Relaxed structures: P63mc BeO(11-20) on R-3m RbHoSe2(0001)

3 cells of BeO(11-20) on 4 of RbHoSe2(0001), with [0001] along [11-20]; the film is strained by +3.5% and −4.3% in the plane and +0.2% along its normal. The learned potential PET-MAD placed the film on the substrate, for up to three pairs of terminations. DFT then relaxed up to 6 Å on each side of the interface, with the rest of the substrate held and the rest of the film rigid, and the same atoms of each slab alone.

The interface (72 Be, 12 Ho, 72 O, 12 Rb and 24 Se atoms), relaxed in r2SCAN+rVV10:
192
Lattice="-2.0881 3.6167 0 -12.5285 -7.2334 0 0 0 53.76" pbc="T T F"
Rb -10.458 -3.631 6.555
Rb -4.193 -0.014 6.555
Se -12.541 -4.83 8.677
Se -10.431 -1.201 8.672
Se -6.276 -1.213 8.677
Se -4.167 2.416 8.672
Ho -10.46 -6.039 10.246
Ho -8.34 -2.407 10.237
Ho -4.196 -2.423 10.246
Ho -2.076 1.21 10.237
Se -10.441 -3.617 11.82
Se -6.264 -3.617 11.82
Se -4.176 0 11.82
Se 0 0 11.82
Rb -12.528 -4.822 14.218
Rb -8.352 -4.822 14.218
Rb -6.264 -1.206 14.218
Rb -2.088 -1.206 14.218
Se -10.44 -6.028 16.615
Se -8.352 -2.411 16.615
Se -4.176 -2.411 16.615
Se -2.088 1.206 16.615
Ho -10.441 -3.617 18.167
Ho -6.264 -3.617 18.167
Ho -4.176 0 18.167
Ho 0 0 18.167
Se -12.528 -4.822 19.719
Se -8.352 -4.822 19.719
Se -6.264 -1.206 19.719
Se -2.088 -1.206 19.719
Rb -10.441 -6.028 22.116
Rb -8.352 -2.411 22.116
Rb -4.176 -2.411 22.116
Rb -2.088 1.206 22.116
Se -12.51 -7.216 24.525
Se -10.451 -3.617 24.549
Se -6.282 -3.62 24.486
Se -4.178 0.006 24.501
Ho -6.297 -1.216 26.021
Ho -2.068 -1.187 26.047
Ho -12.549 -4.826 26.096
Ho -8.337 -4.806 26.082
Se -4.216 -2.423 27.547
Se -8.322 -2.386 27.623
Se -2.088 1.214 27.621
Se -10.455 -6.028 27.655
Rb -4.241 -0.026 29.582
Rb -10.401 -3.574 29.703
O -11.584 -4.831 32.475
O -13.976 -3.801 32.502
O -7.41 -2.432 32.498
O -9.803 -1.404 32.472
O -3.241 -0.019 32.502
O -5.61 1.02 32.49
Be -12.519 -6.055 32.622
Be -8.276 -1.204 32.622
Be -8.317 -3.65 32.669
Be -12.469 -3.621 32.668
Be -4.151 -1.244 32.696
Be -4.097 1.21 32.693
Be -10.603 -4.848 33.745
Be -6.428 -2.44 33.75
Be -10.281 -2.255 33.745
O -9.468 -3.645 33.782
O -11.892 -2.63 33.785
O -5.294 -1.233 33.797
O -7.717 -0.222 33.776
Be -2.241 -0.018 33.757
Be -6.111 0.153 33.75
O -1.115 1.184 33.78
O -3.539 2.196 33.801
Be -1.927 2.575 33.753
O -11.555 -4.848 35.147
O -9.803 -1.428 35.147
Be -12.699 -6.06 35.158
O -13.978 -3.836 35.156
Be -8.524 -3.651 35.165
Be -12.358 -3.452 35.165
O -7.379 -2.441 35.154
Be -4.348 -1.24 35.176
Be -8.181 -1.044 35.157
O -3.204 -0.026 35.157
O -5.628 0.984 35.153
Be -4.005 1.371 35.176
Be -10.616 -4.856 36.49
O -9.473 -3.646 36.495
O -11.886 -2.627 36.496
Be -6.44 -2.447 36.492
Be -10.267 -2.244 36.49
O -5.298 -1.235 36.5
O -7.711 -0.218 36.493
Be -2.26 -0.032 36.495
Be -6.094 0.165 36.493
O -1.12 1.177 36.495
O -3.534 2.196 36.501
Be -1.913 2.579 36.492
Be -12.7 -6.065 37.841
O -11.562 -4.85 37.84
O -13.977 -3.833 37.84
Be -8.524 -3.654 37.841
Be -12.353 -3.453 37.84
O -7.386 -2.439 37.84
O -9.801 -1.422 37.84
Be -4.348 -1.242 37.841
Be -8.177 -1.041 37.84
O -3.21 -0.027 37.84
O -5.625 0.989 37.84
Be -4 1.37 37.84
Be -10.612 -4.859 39.187
O -9.474 -3.644 39.187
O -11.889 -2.627 39.187
Be -6.436 -2.448 39.187
Be -10.265 -2.247 39.187
O -5.298 -1.233 39.187
O -7.713 -0.216 39.187
Be -2.26 -0.037 39.187
Be -6.089 0.164 39.187
O -1.122 1.178 39.187
O -3.537 2.195 39.187
Be -1.912 2.575 39.187
Be -12.7 -6.065 40.534
O -11.562 -4.85 40.534
O -13.977 -3.833 40.534
Be -8.524 -3.654 40.534
Be -12.353 -3.453 40.534
O -7.386 -2.439 40.534
O -9.801 -1.422 40.534
Be -4.348 -1.242 40.534
Be -8.177 -1.041 40.534
O -3.21 -0.027 40.534
O -5.625 0.989 40.534
Be -4 1.37 40.534
Be -10.612 -4.859 41.881
O -9.474 -3.644 41.88
O -11.889 -2.627 41.88
Be -6.436 -2.448 41.881
Be -10.265 -2.247 41.881
O -5.298 -1.233 41.88
O -7.713 -0.216 41.88
Be -2.26 -0.037 41.881
Be -6.089 0.164 41.881
O -1.122 1.178 41.88
O -3.537 2.195 41.88
Be -1.912 2.575 41.881
Be -12.7 -6.065 43.227
O -11.562 -4.85 43.227
O -13.977 -3.833 43.227
Be -8.524 -3.654 43.227
Be -12.353 -3.453 43.227
O -7.386 -2.439 43.227
O -9.801 -1.422 43.227
Be -4.348 -1.242 43.227
Be -8.177 -1.041 43.227
O -3.21 -0.027 43.227
O -5.625 0.989 43.227
Be -4 1.37 43.227
Be -10.608 -4.858 44.55
Be -6.432 -2.447 44.55
Be -10.27 -2.251 44.549
Be -2.256 -0.035 44.55
Be -6.094 0.16 44.549
Be -1.918 2.571 44.549
O -9.469 -3.645 44.566
O -11.891 -2.632 44.566
O -5.293 -1.234 44.566
O -7.715 -0.221 44.566
O -1.116 1.177 44.566
O -3.539 2.191 44.566
O -11.558 -4.848 45.924
O -13.979 -3.835 45.923
O -7.382 -2.437 45.924
O -9.803 -1.424 45.923
O -3.206 -0.025 45.924
O -5.627 0.988 45.923
Be -12.687 -6.054 45.958
Be -8.511 -3.643 45.958
Be -12.37 -3.461 45.959
Be -4.335 -1.232 45.958
Be -8.194 -1.049 45.959
Be -4.018 1.362 45.959
Be -10.414 -4.851 47.039
Be -10.371 -2.414 47.04
Be -6.238 -2.44 47.039
Be -6.195 -0.003 47.04
Be -2.062 -0.029 47.039
Be -2.019 2.408 47.04
O -9.496 -3.631 47.225
O -11.887 -2.6 47.224
O -5.32 -1.22 47.225
O -7.711 -0.189 47.224
O -1.144 1.191 47.225
O -3.535 2.222 47.224

The strained slab of P63mc BeO(11-20) alone (72 Be and 72 O atoms), relaxed in r2SCAN+rVV10:
144
Lattice="-2.0881 3.6167 0 -12.5285 -7.2334 0 0 0 28" pbc="T T F"
O -11.591 -4.835 6.628
O -13.977 -3.801 6.628
O -7.415 -2.424 6.628
O -9.801 -1.39 6.628
O -3.239 -0.013 6.628
O -5.625 1.021 6.628
Be -12.509 -6.055 6.805
Be -12.462 -3.616 6.804
Be -8.333 -3.644 6.805
Be -8.285 -1.205 6.804
Be -4.157 -1.233 6.805
Be -4.109 1.206 6.804
Be -10.604 -4.843 7.888
O -9.473 -3.639 7.926
O -11.897 -2.627 7.926
Be -6.428 -2.432 7.889
Be -10.287 -2.249 7.888
O -5.296 -1.227 7.926
O -7.72 -0.215 7.926
Be -2.252 -0.021 7.889
Be -6.111 0.162 7.889
O -1.121 1.183 7.926
O -3.544 2.195 7.926
Be -1.935 2.573 7.889
Be -12.704 -6.058 9.306
O -11.559 -4.847 9.29
O -13.983 -3.834 9.291
Be -8.527 -3.648 9.305
Be -12.361 -3.45 9.305
O -7.384 -2.435 9.29
O -9.807 -1.424 9.29
Be -4.352 -1.236 9.306
Be -8.185 -1.038 9.305
O -3.208 -0.024 9.29
O -5.631 0.988 9.291
Be -4.009 1.373 9.306
Be -10.618 -4.853 10.63
O -9.477 -3.643 10.634
O -11.89 -2.625 10.634
Be -6.443 -2.442 10.63
Be -10.272 -2.242 10.63
O -5.301 -1.232 10.634
O -7.714 -0.214 10.634
Be -2.266 -0.031 10.63
Be -6.096 0.169 10.63
O -1.125 1.179 10.635
O -3.538 2.198 10.634
Be -1.919 2.58 10.63
Be -12.704 -6.062 11.977
O -11.566 -4.847 11.977
O -13.981 -3.83 11.977
Be -8.528 -3.651 11.977
Be -12.357 -3.45 11.977
O -7.389 -2.436 11.977
O -9.805 -1.419 11.977
Be -4.352 -1.24 11.977
Be -8.18 -1.038 11.977
O -3.213 -0.025 11.977
O -5.629 0.992 11.977
Be -4.004 1.373 11.977
Be -10.616 -4.856 13.324
O -9.478 -3.641 13.323
O -11.893 -2.625 13.324
Be -6.44 -2.445 13.324
Be -10.268 -2.244 13.324
O -5.301 -1.23 13.323
O -7.717 -0.213 13.324
Be -2.264 -0.034 13.324
Be -6.092 0.167 13.324
O -1.125 1.181 13.323
O -3.541 2.198 13.324
Be -1.916 2.578 13.324
Be -12.704 -6.062 14.67
O -11.566 -4.847 14.67
O -13.981 -3.83 14.67
Be -8.528 -3.651 14.67
Be -12.357 -3.45 14.67
O -7.389 -2.436 14.67
O -9.805 -1.419 14.67
Be -4.352 -1.24 14.67
Be -8.18 -1.038 14.67
O -3.213 -0.025 14.67
O -5.629 0.992 14.67
Be -4.004 1.373 14.67
Be -10.616 -4.856 16.017
O -9.478 -3.641 16.017
O -11.893 -2.625 16.017
Be -6.44 -2.445 16.017
Be -10.268 -2.244 16.017
O -5.301 -1.23 16.017
O -7.717 -0.213 16.017
Be -2.264 -0.034 16.017
Be -6.092 0.167 16.017
O -1.125 1.181 16.017
O -3.541 2.198 16.017
Be -1.916 2.578 16.017
Be -12.704 -6.062 17.364
O -11.566 -4.847 17.363
O -13.981 -3.83 17.364
Be -8.528 -3.651 17.364
Be -12.357 -3.45 17.364
O -7.389 -2.436 17.363
O -9.805 -1.419 17.364
Be -4.352 -1.24 17.364
Be -8.18 -1.038 17.364
O -3.213 -0.025 17.363
O -5.629 0.992 17.364
Be -4.004 1.373 17.364
Be -10.612 -4.855 18.686
O -9.473 -3.642 18.702
O -11.895 -2.629 18.702
Be -6.436 -2.444 18.686
Be -10.274 -2.248 18.686
O -5.296 -1.231 18.702
O -7.718 -0.218 18.702
Be -2.26 -0.033 18.686
Be -6.098 0.163 18.686
O -1.12 1.18 18.702
O -3.542 2.193 18.702
Be -1.922 2.574 18.686
Be -12.691 -6.051 20.094
O -11.562 -4.845 20.061
O -13.983 -3.832 20.06
Be -8.515 -3.64 20.094
Be -12.374 -3.458 20.095
O -7.385 -2.434 20.061
O -9.807 -1.421 20.06
Be -4.338 -1.229 20.094
Be -8.198 -1.047 20.095
O -3.209 -0.022 20.061
O -5.631 0.99 20.06
Be -4.022 1.365 20.095
Be -10.418 -4.848 21.176
Be -10.375 -2.411 21.177
Be -6.242 -2.437 21.176
Be -6.199 0 21.177
Be -2.066 -0.026 21.176
Be -2.023 2.411 21.177
O -9.5 -3.628 21.361
O -11.891 -2.598 21.361
O -5.324 -1.217 21.361
O -7.715 -0.187 21.361
O -1.148 1.194 21.361
O -3.539 2.225 21.361
